Relaxed crystal structures

La2Ti3O9 (C2/m), relaxed in r2SCANh:
{"group": "C2/m", "cell": {"a": 16.363, "b": 5.448, "c": 9.502, "beta": 125}, "sites": [["La", "2a", 0, 0, 0], ["La", "2d", 0, 0.5, 0.5], ["La", "4i", 0.1683, 0, 0.5018], ["Ti", "4i", 0.0908, 0, 0.7602], ["Ti", "4i", 0.2478, 0, 0.232], ["Ti", "4i", 0.4182, 0, 0.7554], ["O", "2b", 0, 0.5, 0], ["O", "2c", 0, 0, 0.5], ["O", "4i", 0.1546, 0, 0.9973], ["O", "4i", 0.3296, 0, 0.5003], ["O", "8j", 0.0082, 0.2419, 0.2665], ["O", "8j", 0.1592, 0.2511, 0.7265], ["O", "8j", 0.1666, 0.2398, 0.2587]]}

Bi2Ti3O9 (P3c1), relaxed in r2SCANh:
{"group": "P3c1", "cell": {"a": 5.471, "c": 13.598}, "sites": [["Bi", "2a", 0, 0, 0.29], ["Bi", "2c", "2/3", "1/3", 0.6181], ["Ti", "2a", 0, 0, 0.0159], ["Ti", "2c", "2/3", "1/3", 0.3534], ["Ti", "2b", "1/3", "2/3", 0.668], ["O", "6d", 0.1071, 0.3282, 0.0869], ["O", "6d", 0.8019, 0.6796, 0.4111], ["O", "6d", 0.4549, 0.0145, 0.7416]]}

Bi2Ti3O9 (Cc), relaxed in r2SCANh:
{"group": "Ia", "cell": {"a": 5.45, "b": 5.376, "c": 24.02, "beta": 89.83}, "sites": [["Bi", "4a", 0.565, 0.2452, 0.089], ["Bi", "4a", 0.5635, 0.2533, 0.9058], ["Ti", "4a", 0.0172, 0.2521, -0.0044], ["Ti", "4a", 0.016, 0.2498, 0.1737], ["Ti", "4a", 0.0183, 0.2525, 0.8215], ["O", "4a", 0.1936, 0.5421, 0.0042], ["O", "4a", 0.2615, 0.0286, 0.9842], ["O", "4a", -0.0311, 0.1969, 0.0755], ["O", "4a", -0.0322, 0.3131, 0.9147], ["O", "4a", 0.2543, 0.4925, 0.15], ["O", "4a", 0.226, 0.9791, 0.1617], ["O", "4a", 0.2092, 0.5348, 0.8298], ["O", "4a", 0.2618, 1.0202, 0.8439], ["O", "4a", 0.0156, 0.2893, 0.2468]]}

Bi2Ti3O9 (C2/c), relaxed in r2SCANh:
{"group": "I2/a", "cell": {"a": 5.398, "b": 5.325, "c": 24.184, "beta": 91.04}, "sites": [["Bi", "8f", 0.6972, 0.2456, 0.3413], ["Ti", "4d", 0.25, 0.25, 0.25], ["Ti", "8f", 0.2464, 0.2493, 0.4267], ["O", "8f", 0.4638, 0.5373, 0.2608], ["O", "8f", 0.2785, 0.1837, 0.3307], ["O", "8f", 0.5523, 0.0391, 0.4169], ["O", "8f", 0.4883, 0.5246, 0.4028], ["O", "4e", 0.25, 0.2934, 0.5]]}

Bi2Ti3O9 (P21/m), relaxed in r2SCANh:
{"group": "P2_1/m", "cell": {"a": 8.223, "b": 7.757, "c": 5.315, "beta": 94.15}, "sites": [["Bi", "2e", 0.1086, 0.25, 0.4749], ["Bi", "2e", 0.4587, 0.25, 1.0018], ["Ti", "4f", 0.1713, 0.9793, 0.971], ["Ti", "2d", 0.5, 0, 0.5], ["O", "4f", 0.9727, 0.03, 0.7664], ["O", "4f", 0.2982, 0.0634, 0.6785], ["O", "4f", 0.3758, 0.9797, 0.1804], ["O", "2e", 0.1917, 0.25, 0.0762], ["O", "2e", 0.1833, 0.75, 0.8888], ["O", "2e", 0.5193, 0.25, 0.4336]]}

Bi2Ti3O9 (P21), relaxed in r2SCANh:
{"group": "P2_1", "cell": {"a": 8.227, "b": 7.859, "c": 5.3, "beta": 94.42}, "sites": [["Bi", "2a", 0.0994, 0.295, 0.4647], ["Bi", "2a", 0.4554, 0.2763, -0.003], ["Ti", "2a", 0.171, 0.0046, 0.9794], ["Ti", "2a", 0.175, 0.5473, 0.9614], ["Ti", "2a", 0.4878, 0.0349, 0.5037], ["O", "2a", 0.9676, 0.0388, 0.7647], ["O", "2a", 0.9741, 0.4869, 0.7645], ["O", "2a", 0.3016, 0.0748, 0.6835], ["O", "2a", 0.2947, 0.4515, 0.6809], ["O", "2a", 0.3762, 0.9901, 0.182], ["O", "2a", 0.3732, 0.5301, 0.178], ["O", "2a", 0.1903, 0.2575, 0.0729], ["O", "2a", 0.1795, 0.7701, 0.8879], ["O", "2a", 0.5175, 0.2588, 0.4343]]}

Pb3W2O9 (R-3m), relaxed in r2SCANh:
{"group": "R-3m", "cell": {"a": 5.591, "c": 20.299}, "sites": [["Pb", "3a", 0, 0, 0], ["Pb", "6c", 0, 0, 0.1994], ["W", "6c", 0, 0, 0.3942], ["O", "9e", 0.5, 0, 0], ["O", "18h", 0.1628, 0.8372, 0.5603]]}

Pb3W2O9 (R-3c), relaxed in r2SCANh:
{"group": "R-3c", "cell": {"a": 9.983, "c": 14.016}, "sites": [["Pb", "18e", 0.7032, 0, 0.25], ["W", "12c", 0, 0, 0.3586], ["O", "18e", 0.1434, 0, 0.25], ["O", "36f", 0.826, -0.0177, 0.4081]]}

Pb3W2O9 (C2), relaxed in r2SCANh:
{"group": "C2", "cell": {"a": 9.772, "b": 6.048, "c": 7.479, "beta": 113.55}, "sites": [["Pb", "2a", 0, 0.955, 0], ["Pb", "4c", 0.8052, 0.904, 0.3898], ["W", "4c", 0.4032, 0.9887, 0.1852], ["O", "2a", 0, 0.5639, 0], ["O", "4c", 0.2432, 0.3512, 0.0227], ["O", "4c", 0.2788, 1.027, 0.3126], ["O", "4c", 0.5081, 0.2518, 0.3076], ["O", "4c", 0.5201, 0.7708, 0.309]]}

Sr3W2O9 (C2), relaxed in r2SCANh:
{"group": "C2", "cell": {"a": 9.626, "b": 5.553, "c": 7.453, "beta": 115.82}, "sites": [["Sr", "2a", 0, 0.955, 0], ["Sr", "4c", 0.7906, 0.9523, 0.3735], ["W", "4c", 0.3965, 0.9573, 0.1882], ["O", "2a", 0, 0.4829, 0], ["O", "4c", 0.2539, 0.2563, 0.0274], ["O", "4c", 0.2749, 0.9495, 0.3171], ["O", "4c", 0.5274, 0.1966, 0.3271], ["O", "4c", 0.5168, 0.7036, 0.3122]]}

La2Ti3O9 (P21/m), relaxed in r2SCANh:
{"group": "P2_1/m", "cell": {"a": 8.245, "b": 7.729, "c": 5.397, "beta": 93.41}, "sites": [["La", "2e", 0.0964, 0.25, 0.4724], ["La", "2e", 0.4812, 0.25, 0.993], ["Ti", "4f", 0.1736, 0.9885, 0.9699], ["Ti", "2d", 0.5, 0, 0.5], ["O", "4f", 0.9771, 0.027, 0.7619], ["O", "4f", 0.309, 0.0511, 0.6985], ["O", "4f", 0.3679, 0.9823, 0.1931], ["O", "2e", 0.1828, 0.25, 0.0493], ["O", "2e", 0.1871, 0.75, 0.9], ["O", "2e", 0.5126, 0.25, 0.448]]}

Sn3W2O9 (C2), relaxed in r2SCANh:
{"group": "C2", "cell": {"a": 9.681, "b": 6.09, "c": 7.422, "beta": 113.05}, "sites": [["Sn", "2a", 0, 0.935, 0], ["Sn", "4c", 0.8184, 0.8837, 0.4124], ["W", "4c", 0.401, 0.9897, 0.1825], ["O", "2a", 0, 0.5768, 0], ["O", "4c", 0.2474, 0.338, 0.0048], ["O", "4c", 0.2844, 0.0477, 0.3221], ["O", "4c", 0.5085, 0.2678, 0.3094], ["O", "4c", 0.5232, 0.7873, 0.3136]]}

Pb3Mo2O9 (R-3m), relaxed in r2SCANh:
{"group": "R-3m", "cell": {"a": 5.576, "c": 20.16}, "sites": [["Pb", "3a", 0, 0, 0], ["Pb", "6c", 0, 0, 0.2061], ["Mo", "6c", 0, 0, 0.396], ["O", "9e", 0.5, 0, 0], ["O", "18h", 0.1628, 0.8372, 0.5597]]}
